Relaxed point defects in Y3CaInMgSe8 (Pmn21)

Each is one defect in a periodic cell, named by the atoms that it adds and removes. Nearby atoms may have rearranged, and its site needn't be the most stable one. Unless it was free, the lattice is the bulk crystal's, which may come from another functional.

One interstitial Y atom (Ca4In4Mg4Se32Y13, charge +3), relaxed in r2SCAN+rVV10:
57
Lattice="-8.2443 0 6.8144 -8.2443 0 -6.8144 0 -14.2105 0" pbc="T T T"
Mg -8.244 -9.245 -6.259
Se -8.242 -4.957 -5.367
Se -8.244 -11.696 -5.087
Se -10.101 -1.237 -5.064
Se -6.388 -1.238 -5.065
Se -10.242 -8.229 -5.032
Se -6.243 -8.232 -5.036
In -8.248 -2.858 -4.021
Y -8.241 -13.93 -3.393
Y -10.339 -10.521 -3.432
Y -6.146 -10.519 -3.434
Y -8.241 -6.97 -3.284
Mg -12.368 -4.924 -2.825
Mg -4.117 -4.92 -2.825
Se -8.242 -9.421 -1.923
Se -10.302 -12.953 -1.758
Se -6.183 -12.954 -1.753
Se -12.359 -9.509 -1.717
Se -4.125 -9.513 -1.717
Se -12.351 -2.592 -1.702
Se -4.139 -2.589 -1.698
Se -14.352 -6.012 -1.594
Se -10.343 -5.983 -1.623
Se -6.139 -5.986 -1.623
Se -2.13 -6.007 -1.6
Se -8.243 -2.196 -1.548
In -4.03 -11.851 -0.567
In -12.448 -11.845 -0.566
Y -14.363 -3.608 -0.104
Y -2.124 -3.611 -0.107
Y -10.349 -3.591 -0.032
Y -6.138 -3.593 -0.029
Y -12.335 -7.258 0.095
Y -4.146 -7.26 0.093
Ca -8.245 -13.892 0.282
Mg -8.241 -9.184 0.583
Se -12.386 -4.796 1.488
Se -4.099 -4.799 1.487
Se -8.244 -4.703 1.615
Se -10.276 -1.261 1.604
Se -6.213 -1.26 1.605
Se -8.243 -11.502 1.709
Se -6.23 -8.154 1.821
Se -10.252 -8.149 1.824
Se -12.367 -11.938 1.949
Se -4.117 -11.939 1.948
In -8.244 -2.354 2.777
Y -10.271 -10.559 3.352
Y -6.213 -10.562 3.352
Ca -12.325 -0.31 3.408
Ca -4.162 -0.309 3.41
Y -8.239 -6.876 3.502
Se -8.241 -9.364 4.892
Se -10.378 -12.968 4.959
Se -6.104 -12.963 4.967
Se -8.244 -2.355 5.319
Ca -8.243 -13.972 6.575

One interstitial Y atom (Ca4In4Mg4Se32Y13, charge +2, atomic moments summing to 0.6 μB), relaxed in r2SCAN+rVV10:
57
Lattice="-8.2443 0 6.8144 -8.2443 0 -6.8144 0 -14.2105 0" pbc="T T T"
Mg -8.242 -9.255 -6.249
Se -8.243 -4.946 -5.363
Se -8.247 -11.692 -5.112
Se -10.117 -1.253 -5.073
Se -6.369 -1.256 -5.071
Se -10.245 -8.223 -5.038
Se -6.24 -8.225 -5.04
In -8.247 -2.84 -4.021
Y -8.239 -13.911 -3.404
Y -10.327 -10.542 -3.431
Y -6.161 -10.545 -3.435
Y -8.242 -6.994 -3.3
Mg -12.372 -4.92 -2.83
Mg -4.115 -4.916 -2.829
Se -8.243 -9.413 -1.904
Se -10.293 -12.962 -1.782
Se -6.185 -12.956 -1.787
Se -12.352 -9.505 -1.714
Se -4.134 -9.516 -1.713
Se -12.352 -2.587 -1.71
Se -4.139 -2.583 -1.705
Se -14.356 -6.003 -1.599
Se -10.343 -5.974 -1.636
Se -6.14 -5.98 -1.634
Se -2.128 -5.997 -1.604
Se -8.243 -2.205 -1.543
In -12.451 -11.868 -0.552
In -4.027 -11.879 -0.547
Y -14.361 -3.599 -0.101
Y -2.127 -3.6 -0.101
Y -10.35 -3.591 -0.04
Y -6.137 -3.595 -0.035
Y -12.338 -7.278 0.082
Y -4.144 -7.283 0.078
Ca -8.24 -13.875 0.26
Mg -8.241 -9.181 0.596
Se -12.381 -4.801 1.482
Se -4.103 -4.808 1.48
Se -8.245 -4.702 1.612
Se -10.278 -1.255 1.594
Se -6.207 -1.259 1.597
Se -8.243 -11.491 1.707
Se -10.257 -8.145 1.831
Se -6.226 -8.149 1.828
Se -12.375 -11.925 1.996
Se -4.109 -11.924 2.003
In -8.244 -2.344 2.77
Y -10.291 -10.574 3.371
Y -6.196 -10.575 3.372
Ca -12.321 -0.273 3.421
Ca -4.165 -0.273 3.423
Y -8.241 -6.89 3.5
Se -8.243 -9.359 4.897
Se -10.34 -12.975 4.957
Se -6.141 -12.972 4.964
Se -8.245 -2.358 5.315
Ca -8.242 -13.976 6.6

One interstitial Mg atom (Ca4In4Mg5Se32Y12, charge +2), relaxed in r2SCAN+rVV10:
57
Lattice="-8.2443 0 6.8144 -8.2443 0 -6.8144 0 -14.2105 0" pbc="T T T"
Ca -8.245 -14.012 -6.786
Mg -8.238 -6.873 -6.767
Mg -8.25 -9.854 -6.236
Se -10.076 -8.239 -5.158
Se -6.416 -8.24 -5.168
Se -8.241 -4.712 -5.11
Se -8.245 -11.884 -4.84
In -8.244 -2.172 -3.955
Y -6.208 -10.643 -3.353
Y -10.279 -10.642 -3.347
Ca -12.411 -0.214 -3.33
Ca -4.078 -0.214 -3.33
Y -8.241 -6.892 -3.191
Mg -12.406 -4.865 -2.802
Mg -4.078 -4.865 -2.8
Se -8.241 -9.351 -1.883
Se -10.345 -12.973 -1.74
Se -6.146 -12.97 -1.739
Se -12.355 -9.51 -1.708
Se -4.132 -9.509 -1.711
Se -12.385 -2.584 -1.666
Se -4.102 -2.583 -1.665
Se -10.433 -6.003 -1.611
Se -6.051 -6.005 -1.608
Se -14.469 -5.991 -1.542
Se -2.011 -5.989 -1.541
Se -8.243 -2.329 -1.445
In -4.131 -11.912 -0.551
In -12.358 -11.913 -0.55
Y -10.356 -3.569 -0.003
Y -6.129 -3.569 -0.001
Y -14.367 -3.507 0.036
Y -2.118 -3.508 0.035
Ca -8.245 -13.942 0.076
Y -12.342 -7.324 0.109
Y -4.138 -7.326 0.109
Mg -8.24 -9.367 0.62
Se -12.372 -4.879 1.513
Se -4.112 -4.881 1.511
Se -10.292 -1.232 1.639
Se -6.195 -1.231 1.637
Se -8.242 -4.639 1.656
Se -14.434 -1.22 1.673
Se -2.055 -1.222 1.674
Se -8.243 -11.624 1.816
Se -10.244 -8.218 1.81
Se -6.238 -8.22 1.81
Se -12.364 -11.845 1.985
Se -4.12 -11.845 1.984
In -8.243 -2.244 2.823
Y -8.241 -6.877 3.319
Y -10.276 -10.603 3.436
Y -6.21 -10.604 3.436
Se -8.243 -9.224 4.963
Se -10.303 -12.908 5.097
Se -6.186 -12.907 5.099
Se -8.243 -2.35 5.366

One interstitial In atom (Ca4In5Mg4Se32Y12, charge +3), relaxed in r2SCAN+rVV10:
57
Lattice="-8.2443 0 6.8144 -8.2443 0 -6.8144 0 -14.2105 0" pbc="T T T"
Ca -8.19 -14.012 -6.765
Mg -8.27 -9.416 -6.261
Se -8.266 -4.696 -5.152
Se -8.232 -11.658 -5.089
Se -10.262 -1.215 -5.146
Se -10.185 -8.223 -5.047
Se -6.144 -8.229 -5
In -8.242 -2.295 -3.976
Y -10.253 -10.66 -3.418
Y -6.256 -10.733 -3.4
In -4.126 -7.352 -3.383
Y -8.316 -6.882 -3.348
Ca -12.37 -0.264 -3.333
Mg -4.124 -4.318 -2.85
Mg -12.361 -4.813 -2.818
Se -8.229 -9.319 -1.937
Se -10.322 -12.981 -1.784
Se -6.189 -13.01 -1.763
Se -12.366 -9.576 -1.782
Se -5.965 -5.979 -1.8
Se -2.285 -5.978 -1.802
Se -4.123 -9.523 -1.718
Se -14.359 -5.986 -1.633
Se -10.362 -5.98 -1.63
Se -12.37 -2.577 -1.602
Se -4.124 -2.299 -1.45
Se -8.227 -2.379 -1.445
In -12.369 -11.966 -0.6
In -4.122 -12.169 -0.544
Y -12.36 -7.327 -0.151
Ca -8.304 -14.008 0.049
Y -14.412 -3.604 -0.005
Y -10.325 -3.599 -0.005
Y -6.141 -3.512 0.073
Y -2.105 -3.51 0.073
Y -4.123 -7.333 0.212
Mg -8.222 -9.415 0.55
Se -12.367 -4.985 1.537
Se -4.122 -4.871 1.493
Se -8.26 -11.654 1.725
Se -8.224 -4.692 1.665
Se -14.421 -1.311 1.659
Se -10.314 -1.309 1.661
Se -6.231 -1.213 1.666
Se -10.343 -8.225 1.821
Se -6.309 -8.223 1.762
Se -4.123 -11.879 1.943
Se -12.366 -11.844 1.939
In -8.249 -2.292 2.84
Y -10.234 -10.731 3.419
Y -6.237 -10.656 3.395
Ca -12.369 -0.2 3.384
Y -8.17 -6.878 3.473
Se -8.259 -9.318 4.88
Se -10.301 -13.012 5.049
Se -6.174 -12.977 5.033
Se -8.263 -2.383 5.37

Se in place of one Ca atom (Ca3In4Mg4Se33Y12, charge -2), loosely relaxed in r2SCAN+rVV10:
56
Lattice="-8.2443 0 6.8144 -8.2443 0 -6.8144 0 -14.2105 0" pbc="T T T"
Mg -8.192 -9.41 -6.171
Se -8.284 -4.695 -5.134
Se -8.151 -11.662 -5
Se -10.198 -8.225 -5.002
Se -6.21 -8.188 -5.008
In -8.322 -2.204 -4.097
Ca -4.388 -0.367 -3.54
Y -10.134 -10.634 -3.408
Y -6.157 -10.597 -3.447
Y -8.223 -6.896 -3.334
Ca -12.327 -0.253 -3.348
Mg -4.139 -4.953 -2.814
Mg -12.357 -4.916 -2.813
Se -8.159 -9.309 -1.868
Se -10.257 -12.966 -1.765
Se -6.292 -12.93 -1.802
Se -14.152 -12.95 -1.665
Se -3.993 -9.559 -1.698
Se -12.252 -9.46 -1.722
Se -12.396 -2.615 -1.677
Se -4.173 -2.643 -1.719
Se -2.728 -13.381 -1.572
Se -14.321 -6.046 -1.603
Se -10.337 -5.979 -1.594
Se -6.118 -6.035 -1.577
Se -2.143 -6.024 -1.599
Se -8.25 -2.326 -1.512
In -12.188 -11.798 -0.508
In -4.418 -11.81 -0.447
Y -14.457 -3.616 -0.04
Y -6.17 -3.589 -0.023
Y -2.11 -3.561 -0.034
Y -10.354 -3.548 -0.029
Ca -8.251 -13.993 0.074
Y -12.273 -7.314 0.141
Y -4.109 -7.335 0.11
Mg -8.248 -9.288 0.651
Se -4.149 -4.881 1.487
Se -12.36 -4.843 1.493
Se -14.559 -1.265 1.482
Se -8.269 -4.701 1.639
Se -2.181 -1.315 1.624
Se -8.125 -11.602 1.683
Se -6.228 -1.272 1.658
Se -10.299 -1.242 1.651
Se -6.212 -8.236 1.846
Se -10.247 -8.321 1.914
Se -12.233 -11.906 2.026
Se -4.081 -11.858 2.045
In -8.275 -2.328 2.86
Y -6.187 -10.675 3.517
Y -8.253 -6.909 3.482
Y -10.045 -11.029 3.695
Se -8.168 -9.256 4.954
Se -8.638 -12.913 5.271
Se -8.274 -2.337 5.363

Se in place of one Ca atom (Ca3In4Mg4Se33Y12, charge -1, atomic moments summing to 0.7 μB), relaxed in r2SCAN+rVV10:
56
Lattice="-8.2443 0 6.8144 -8.2443 0 -6.8144 0 -14.2105 0" pbc="T T T"
Mg -8.196 -9.305 -6.161
Se -8.153 -11.618 -5.05
Se -8.278 -4.7 -5.134
Se -10.223 -8.216 -4.975
Se -6.201 -8.17 -4.979
In -8.313 -2.208 -4.104
Ca -4.367 -0.416 -3.566
Y -6.138 -10.589 -3.468
Y -10.149 -10.634 -3.409
Ca -12.34 -0.318 -3.387
Y -8.228 -6.89 -3.303
Mg -12.355 -4.936 -2.811
Mg -4.136 -4.944 -2.818
Se -8.154 -9.358 -1.868
Se -10.305 -12.991 -1.777
Se -6.265 -12.959 -1.824
Se -14.227 -12.942 -1.759
Se -4.002 -9.563 -1.695
Se -12.246 -9.496 -1.698
Se -12.395 -2.629 -1.686
Se -4.158 -2.634 -1.717
Se -2.633 -13.362 -1.619
Se -14.33 -6.051 -1.603
Se -10.341 -6.004 -1.577
Se -6.112 -6.034 -1.577
Se -2.133 -6.019 -1.604
Se -8.249 -2.331 -1.523
In -12.241 -11.851 -0.507
In -4.43 -11.813 -0.468
Y -14.458 -3.607 -0.046
Y -10.354 -3.558 -0.038
Y -6.163 -3.585 -0.032
Y -2.098 -3.551 -0.033
Ca -8.263 -14.012 0.06
Y -12.284 -7.308 0.147
Y -4.101 -7.302 0.104
Mg -8.289 -9.365 0.66
Se -4.141 -4.868 1.489
Se -12.364 -4.841 1.491
Se -14.563 -1.242 1.463
Se -8.266 -4.722 1.621
Se -10.288 -1.256 1.645
Se -6.244 -1.275 1.642
Se -2.155 -1.288 1.598
Se -8.134 -11.677 1.791
Se -6.245 -8.237 1.787
Se -10.264 -8.364 1.935
Se -12.231 -11.926 2.024
Se -4.063 -11.898 2.012
In -8.271 -2.37 2.852
Y -6.129 -10.581 3.451
Y -8.261 -6.903 3.476
Y -10.066 -10.957 3.707
Se -8.137 -9.264 4.956
Se -8.271 -2.267 5.356
Se -8.621 -12.761 5.645

Se in place of one Y atom (Ca4In4Mg4Se33Y11, charge -1), loosely relaxed in r2SCAN+rVV10:
56
Lattice="-8.2443 0 6.8144 -8.2443 0 -6.8144 0 -14.2105 0" pbc="T T T"
Ca -8.228 -13.918 -6.755
Mg -8.222 -9.214 -6.086
Se -8.147 -4.65 -5.308
Se -8.255 -11.579 -5.045
Se -10.46 -8.26 -4.954
Se -6.206 -8.234 -4.957
In -8.209 -2.32 -4.092
Se -9.555 -6.386 -3.655
Ca -4.109 -0.24 -3.387
Y -6.244 -10.522 -3.343
Y -10.188 -10.704 -3.229
Mg -12.148 -5.073 -2.828
Mg -4.144 -4.924 -2.832
Se -8.25 -9.374 -1.857
Se -6.125 -12.984 -1.776
Se -12.249 -2.685 -1.803
Se -10.389 -13.071 -1.702
Se -12.349 -9.561 -1.683
Se -14.284 -6.021 -1.671
Se -6.147 -5.958 -1.657
Se -4.082 -2.582 -1.74
Se -4.083 -9.545 -1.628
Se -2.121 -5.995 -1.598
Se -8.245 -2.302 -1.536
Se -10.281 -6.206 -1.286
In -4.113 -11.956 -0.544
In -12.408 -11.942 -0.529
Y -14.31 -3.578 -0.135
Y -6.137 -3.623 -0.129
Y -2.073 -3.561 -0.059
Ca -8.198 -13.934 0.033
Y -4.323 -7.179 -0.02
Y -10.299 -3.547 -0.007
Y -12.505 -7.4 0.192
Mg -8.29 -9.35 0.608
Se -12.327 -4.843 1.453
Se -4.139 -4.785 1.474
Se -14.403 -1.241 1.564
Se -10.241 -1.226 1.61
Se -6.173 -1.239 1.564
Se -2.017 -1.211 1.6
Se -8.216 -4.674 1.668
Se -8.246 -11.645 1.812
Se -6.284 -8.233 1.825
Se -10.262 -8.239 1.883
Se -12.377 -11.879 2.001
Se -4.08 -11.852 1.996
In -8.186 -2.283 2.781
Y -6.21 -10.607 3.43
Ca -4.13 -0.263 3.414
Y -10.271 -10.62 3.46
Y -8.256 -6.917 3.505
Se -6.159 -12.991 5.036
Se -8.235 -9.351 4.992
Se -10.326 -12.995 5.062
Se -8.203 -2.282 5.315

Se in place of one Y atom (Ca4In4Mg4Se33Y11, charge -3), relaxed in r2SCAN+rVV10:
56
Lattice="-8.2443 0 6.8144 -8.2443 0 -6.8144 0 -14.2105 0" pbc="T T T"
Ca -8.21 -13.909 -6.735
Mg -7.793 -9.51 -6.277
Se -8.243 -4.657 -5.121
Se -8.173 -11.693 -4.955
Se -10.498 -7.519 -4.082
In -8.23 -2.324 -4.016
Y -10.252 -10.345 -3.452
Y -6.255 -10.543 -3.307
Ca -12.362 -0.251 -3.347
Ca -4.073 -0.233 -3.328
Mg -4.111 -4.96 -2.7
Mg -12.339 -4.882 -2.723
Se -8.23 -9.348 -1.859
Se -10.33 -12.892 -1.834
Se -4.139 -9.459 -1.751
Se -6.078 -12.981 -1.726
Se -12.413 -9.554 -1.659
Se -4.072 -2.573 -1.678
Se -14.379 -5.958 -1.569
Se -12.394 -2.543 -1.601
Se -10.401 -5.971 -1.496
Se -2.026 -5.934 -1.526
Se -8.265 -2.282 -1.461
Se -6.007 -6.024 -1.429
In -4.095 -11.804 -0.557
In -12.325 -11.919 -0.547
Y -6.134 -3.619 -0.084
Ca -8.261 -13.903 -0.013
Y -10.355 -3.62 -0.014
Y -2.02 -3.517 0.042
Y -12.356 -7.262 0.119
Y -14.433 -3.58 0.083
Y -4.047 -7.133 0.32
Mg -8.218 -9.305 0.589
Se -2.042 -8.985 0.838
Se -12.366 -4.807 1.588
Se -4.124 -4.582 1.6
Se -10.268 -1.207 1.617
Se -6.209 -1.173 1.59
Se -8.227 -4.639 1.719
Se -14.427 -1.19 1.667
Se -2 -1.141 1.65
Se -8.256 -11.624 1.759
Se -14.273 -8.319 1.793
Se -10.194 -8.176 1.843
Se -6.234 -8.22 1.856
Se -12.365 -11.921 1.998
Se -4.092 -11.919 1.989
In -8.214 -2.226 2.798
Y -10.3 -10.583 3.395
Y -6.19 -10.642 3.376
Y -8.221 -6.894 3.523
Se -8.198 -9.381 4.863
Se -6.14 -12.967 5.069
Se -10.298 -12.907 5.081
Se -8.205 -2.243 5.346

Se in place of one Y atom (Ca4In4Mg4Se33Y11, charge -5), loosely relaxed in r2SCAN+rVV10:
56
Lattice="-8.2443 0 6.8144 -8.2443 0 -6.8144 0 -14.2105 0" pbc="T T T"
Mg -8.227 -9.324 -6.22
Se -8.261 -11.604 -5.097
Se -6.197 -8.249 -5.07
Se -10.183 -8.181 -5.013
Se -6.756 -4.614 -4.983
Se -9.305 -4.497 -4.619
In -8.146 -2.103 -4.072
Y -6.164 -10.623 -3.503
Y -8.077 -6.719 -3.489
Y -10.254 -10.616 -3.274
Mg -4.26 -4.893 -2.85
Mg -12.347 -4.794 -2.797
Se -8.152 -9.247 -1.966
Se -10.242 -13.022 -1.905
Se -4.085 -9.409 -1.757
Se -14.298 -6.061 -1.756
Se -12.271 -2.464 -1.806
Se -4.249 -2.528 -1.792
Se -6.112 -12.877 -1.712
Se -12.309 -9.609 -1.688
Se -10.345 -5.983 -1.565
Se -2.148 -5.92 -1.649
Se -6.11 -6.047 -1.472
Se -8.291 -2.295 -1.457
In -4.048 -11.782 -0.624
In -12.434 -13.816 -0.161
Y -2.117 -3.416 -0.2
Y -12.384 -7.334 -0.114
Y -10.476 -3.533 -0.071
Ca -8.282 -13.929 -0.016
Y -6.24 -3.548 -0.046
Y -4.055 -7.231 0.14
Mg -8.19 -9.314 0.548
Se -4.219 -4.751 1.446
Se -2.012 -1.058 1.383
Se -12.3 -4.983 1.494
Se -6.234 -1.203 1.562
Se -14.399 -0.933 1.613
Se -8.171 -11.59 1.72
Se -10.149 -8.15 1.74
Se -8.302 -4.618 1.663
Se -10.266 -1.204 1.666
Se -6.199 -8.246 1.766
Se -4.058 -11.771 1.905
Se -12.326 -11.659 1.872
In -8.218 -2.247 2.905
Y -10.276 -10.55 3.271
Ca -4.029 -0.209 3.254
Ca -12.364 -0.037 3.381
Y -6.114 -10.612 3.517
Y -8.146 -6.856 3.466
Se -6.187 -13.048 4.786
Se -8.251 -9.322 4.892
Se -10.284 -12.865 4.997
Se -8.065 -2.421 5.401
Ca -8.137 -13.945 6.686

Se in place of one Y atom (Ca4In4Mg4Se33Y11, charge -2, atomic moments summing to 0.6 μB), relaxed in r2SCAN+rVV10:
56
Lattice="-8.2443 0 6.8144 -8.2443 0 -6.8144 0 -14.2105 0" pbc="T T T"
Ca -8.209 -13.944 -6.741
Mg -7.731 -9.581 -6.278
Se -8.264 -4.695 -5.116
Se -8.148 -11.717 -4.944
In -8.246 -2.348 -4.023
Se -10.762 -7.618 -3.878
Y -10.183 -10.453 -3.39
Ca -12.362 -0.236 -3.357
Y -6.208 -10.543 -3.293
Ca -4.074 -0.238 -3.335
Mg -4.118 -4.919 -2.74
Mg -12.388 -4.814 -2.735
Se -8.199 -9.3 -1.888
Se -10.315 -12.923 -1.81
Se -6.073 -12.977 -1.722
Se -4.088 -9.473 -1.696
Se -4.068 -2.561 -1.679
Se -12.389 -9.574 -1.647
Se -14.375 -5.966 -1.57
Se -10.404 -5.967 -1.574
Se -2.06 -5.931 -1.551
Se -12.408 -2.518 -1.588
Se -6.054 -5.982 -1.509
Se -8.267 -2.268 -1.471
In -4.069 -11.855 -0.556
In -12.322 -11.953 -0.536
Y -6.141 -3.588 -0.095
Ca -8.234 -13.91 0.012
Y -10.345 -3.581 -0.022
Y -2.025 -3.524 0.038
Y -12.353 -7.281 0.116
Y -14.446 -3.597 0.096
Y -4.154 -7.096 0.188
Mg -8.207 -9.287 0.573
Se -1.99 -8.78 0.945
Se -12.338 -4.822 1.548
Se -4.134 -4.624 1.57
Se -10.264 -1.206 1.613
Se -6.201 -1.182 1.603
Se -2.012 -1.155 1.648
Se -8.236 -11.601 1.749
Se -8.231 -4.643 1.694
Se -14.436 -1.213 1.675
Se -14.261 -8.331 1.796
Se -10.181 -8.175 1.832
Se -6.227 -8.2 1.857
Se -12.35 -11.92 2.003
Se -4.062 -11.873 1.99
In -8.215 -2.238 2.798
Y -10.28 -10.583 3.393
Y -6.188 -10.627 3.383
Y -8.229 -6.867 3.522
Se -8.214 -9.357 4.896
Se -6.145 -12.95 5.068
Se -10.273 -12.918 5.064
Se -8.203 -2.268 5.343

Se in place of one Y atom (Ca4In4Mg4Se33Y11, charge -4, atomic moments summing to 0.7 μB), loosely relaxed in r2SCAN+rVV10:
56
Lattice="-8.2443 0 6.8144 -8.2443 0 -6.8144 0 -14.2105 0" pbc="T T T"
Mg -8.256 -9.339 -6.213
Se -8.286 -11.622 -5.061
Se -6.222 -8.246 -5.072
Se -10.219 -8.218 -4.997
Se -6.765 -4.578 -5.009
Se -9.332 -4.59 -4.655
In -7.961 -2.226 -4.137
Y -6.178 -10.63 -3.509
Y -8.11 -6.743 -3.466
Ca -4.081 -0.068 -3.372
Y -10.286 -10.592 -3.26
Mg -4.234 -4.906 -2.852
Mg -12.398 -4.745 -2.778
Se -8.16 -9.268 -1.957
Se -10.331 -13.03 -1.806
Se -4.09 -9.418 -1.785
Se -14.323 -6.055 -1.751
Se -4.236 -2.539 -1.781
Se -12.313 -2.41 -1.753
Se -6.105 -12.878 -1.722
Se -12.323 -9.622 -1.649
Se -10.374 -5.963 -1.579
Se -2.146 -5.935 -1.642
Se -6.113 -6.046 -1.493
Se -8.26 -2.289 -1.532
In -4.055 -11.767 -0.612
In -12.477 -13.632 -0.204
Y -2.107 -3.436 -0.19
Y -12.4 -7.306 -0.108
Y -6.24 -3.56 -0.054
Y -10.463 -3.513 -0.102
Ca -8.246 -13.939 -0.024
Y -4.063 -7.23 0.131
Mg -8.198 -9.331 0.559
Se -12.307 -4.938 1.485
Se -4.231 -4.755 1.458
Se -1.872 -1.118 1.476
Se -14.279 -0.856 1.543
Se -10.27 -1.168 1.617
Se -6.229 -1.21 1.561
Se -8.153 -11.611 1.745
Se -10.164 -8.165 1.738
Se -8.323 -4.595 1.655
Se -12.323 -11.711 1.827
Se -6.209 -8.242 1.763
Se -4.063 -11.795 1.92
In -8.237 -2.229 2.884
Ca -4.003 -0.251 3.225
Y -10.262 -10.564 3.268
Y -6.104 -10.567 3.514
Y -8.165 -6.852 3.463
Se -6.153 -13.051 4.82
Se -8.261 -9.328 4.894
Se -10.282 -12.857 5.021
Se -8.095 -2.388 5.374
Ca -8.141 -13.939 6.702

Se in place of one Mg atom (Ca4In4Mg3Se33Y12, charge +2), relaxed in r2SCAN+rVV10:
56
Lattice="-8.2443 0 6.8144 -8.2443 0 -6.8144 0 -14.2105 0" pbc="T T T"
Se -8.247 -9.297 -6.152
Se -8.251 -11.539 -5.116
Se -8.246 -4.671 -5.109
Se -10.204 -8.201 -4.96
Se -6.292 -8.209 -4.966
In -8.247 -2.255 -3.997
Ca -12.353 -0.277 -3.389
Ca -4.139 -0.276 -3.39
Y -10.32 -10.627 -3.266
Y -6.178 -10.634 -3.266
Y -8.243 -6.783 -3.22
Mg -12.446 -4.854 -2.809
Mg -4.043 -4.857 -2.808
Se -8.247 -9.309 -1.902
Se -10.317 -12.99 -1.772
Se -6.172 -12.99 -1.765
Se -12.421 -9.552 -1.708
Se -4.077 -9.546 -1.714
Se -12.393 -2.576 -1.656
Se -4.103 -2.577 -1.659
Se -14.37 -6.033 -1.555
Se -10.403 -5.973 -1.64
Se -6.086 -5.977 -1.634
Se -2.115 -6.032 -1.553
Se -8.248 -2.332 -1.46
In -12.391 -11.98 -0.597
In -4.095 -11.974 -0.597
Y -12.273 -7.277 0.011
Y -4.209 -7.278 0.014
Y -14.391 -3.592 0.013
Y -10.363 -3.552 -0.006
Y -6.131 -3.55 -0.005
Y -2.102 -3.59 0.011
Ca -8.247 -13.989 0.062
Mg -8.24 -9.269 0.618
Se -12.374 -4.904 1.505
Se -4.118 -4.9 1.503
Se -8.245 -4.688 1.641
Se -14.478 -1.198 1.602
Se -10.288 -1.241 1.634
Se -6.205 -1.238 1.634
Se -2.015 -1.197 1.602
Se -8.25 -11.606 1.689
Se -10.251 -8.195 1.83
Se -6.228 -8.206 1.837
Se -12.448 -11.874 1.938
Se -4.046 -11.877 1.938
In -8.245 -2.301 2.801
Y -10.299 -10.667 3.32
Y -6.196 -10.675 3.32
Y -8.242 -6.842 3.496
Se -8.245 -9.386 4.845
Se -10.326 -12.983 4.987
Se -6.165 -12.986 4.993
Se -8.246 -2.403 5.333
Ca -8.247 -14.052 6.721

Se in place of one Mg atom (Ca4In4Mg3Se33Y12, charge -2), relaxed in r2SCAN+rVV10:
56
Lattice="-8.2443 0 6.8144 -8.2443 0 -6.8144 0 -14.2105 0" pbc="T T T"
Ca -8.248 -13.847 -6.768
Se -8.257 -10.861 -5.805
Se -8.248 -4.643 -5.209
Se -10.412 -8.04 -4.88
Se -6.075 -8.034 -4.88
Se -8.232 -12.579 -4.141
In -8.246 -2.264 -4.079
Y -10.181 -10.594 -3.607
Y -6.306 -10.583 -3.608
Y -8.25 -6.949 -3.446
Ca -12.361 -0.199 -3.371
Ca -4.137 -0.198 -3.374
Mg -12.283 -4.947 -2.851
Mg -4.206 -4.949 -2.853
Se -8.247 -9.347 -1.962
Se -12.303 -9.479 -1.766
Se -4.185 -9.481 -1.763
Se -12.351 -2.59 -1.75
Se -4.146 -2.591 -1.754
Se -10.428 -12.902 -1.704
Se -6.063 -12.895 -1.699
Se -14.333 -5.963 -1.662
Se -2.155 -5.958 -1.663
Se -6.181 -5.959 -1.574
Se -10.305 -5.949 -1.572
Se -8.249 -2.229 -1.523
In -12.441 -11.818 -0.578
In -4.046 -11.818 -0.574
Y -14.384 -3.573 -0.095
Y -6.169 -3.552 -0.065
Y -2.111 -3.568 -0.097
Y -10.327 -3.549 -0.061
Ca -8.246 -13.863 0.01
Y -12.41 -7.291 0.112
Y -4.078 -7.287 0.115
Mg -8.247 -9.3 0.554
Se -12.354 -4.762 1.455
Se -4.139 -4.758 1.456
Se -14.418 -1.253 1.561
Se -2.075 -1.25 1.564
Se -10.278 -1.183 1.593
Se -6.214 -1.185 1.59
Se -8.245 -11.573 1.748
Se -8.246 -4.63 1.67
Se -10.22 -8.166 1.77
Se -6.273 -8.168 1.766
Se -4.142 -11.853 1.966
Se -12.347 -11.847 1.963
In -8.246 -2.239 2.779
Y -10.237 -10.509 3.444
Y -6.251 -10.508 3.441
Y -8.245 -6.929 3.496
Se -8.243 -9.279 4.95
Se -10.312 -12.933 4.998
Se -6.183 -12.928 5.002
Se -8.246 -2.236 5.326

Se in place of one Mg atom (Ca4In4Mg3Se33Y12, charge -4), relaxed in r2SCAN+rVV10:
56
Lattice="-8.2443 0 6.8144 -8.2443 0 -6.8144 0 -14.2105 0" pbc="T T T"
Ca -8.248 -13.878 -6.742
Se -8.251 -9.247 -5.352
Se -8.244 -4.68 -5.291
Se -8.242 -12.461 -4.374
Se -11.003 -7.685 -4.352
Se -5.496 -7.687 -4.355
In -8.244 -2.269 -4.196
Y -10.114 -10.474 -3.642
Y -6.378 -10.471 -3.644
Y -8.25 -7.112 -3.57
Ca -12.316 -0.24 -3.385
Ca -4.177 -0.233 -3.383
Mg -12.091 -5.486 -3.037
Mg -4.398 -5.485 -3.038
Se -12.321 -2.793 -1.968
Se -4.169 -2.791 -1.971
Se -10.377 -12.887 -1.785
Se -6.117 -12.88 -1.781
Se -8.246 -9.368 -1.81
Se -14.27 -6.087 -1.673
Se -2.218 -6.084 -1.674
Se -12.34 -9.528 -1.635
Se -4.151 -9.522 -1.634
Se -8.247 -2.197 -1.631
Se -10.151 -5.994 -1.419
Se -6.336 -5.992 -1.42
In -12.365 -11.901 -0.541
In -4.13 -11.891 -0.54
Y -14.341 -3.618 -0.229
Y -2.149 -3.617 -0.23
Y -10.314 -3.51 -0.163
Y -6.174 -3.507 -0.167
Ca -8.248 -13.845 -0.07
Y -12.292 -7.241 0.156
Y -4.2 -7.234 0.159
Mg -8.247 -9.392 0.652
Se -12.304 -4.631 1.39
Se -4.185 -4.627 1.392
Se -14.386 -1.3 1.464
Se -2.104 -1.302 1.466
Se -10.281 -1.141 1.532
Se -6.213 -1.14 1.528
Se -8.242 -4.624 1.651
Se -8.249 -11.674 1.829
Se -10.194 -8.23 1.822
Se -6.296 -8.237 1.819
Se -12.379 -11.835 2
Se -4.11 -11.843 2
In -8.245 -2.236 2.697
Y -10.267 -10.567 3.5
Y -6.226 -10.572 3.496
Y -8.242 -6.985 3.504
Se -8.244 -9.349 4.904
Se -10.351 -12.991 5.047
Se -6.143 -12.997 5.045
Se -8.246 -2.27 5.247
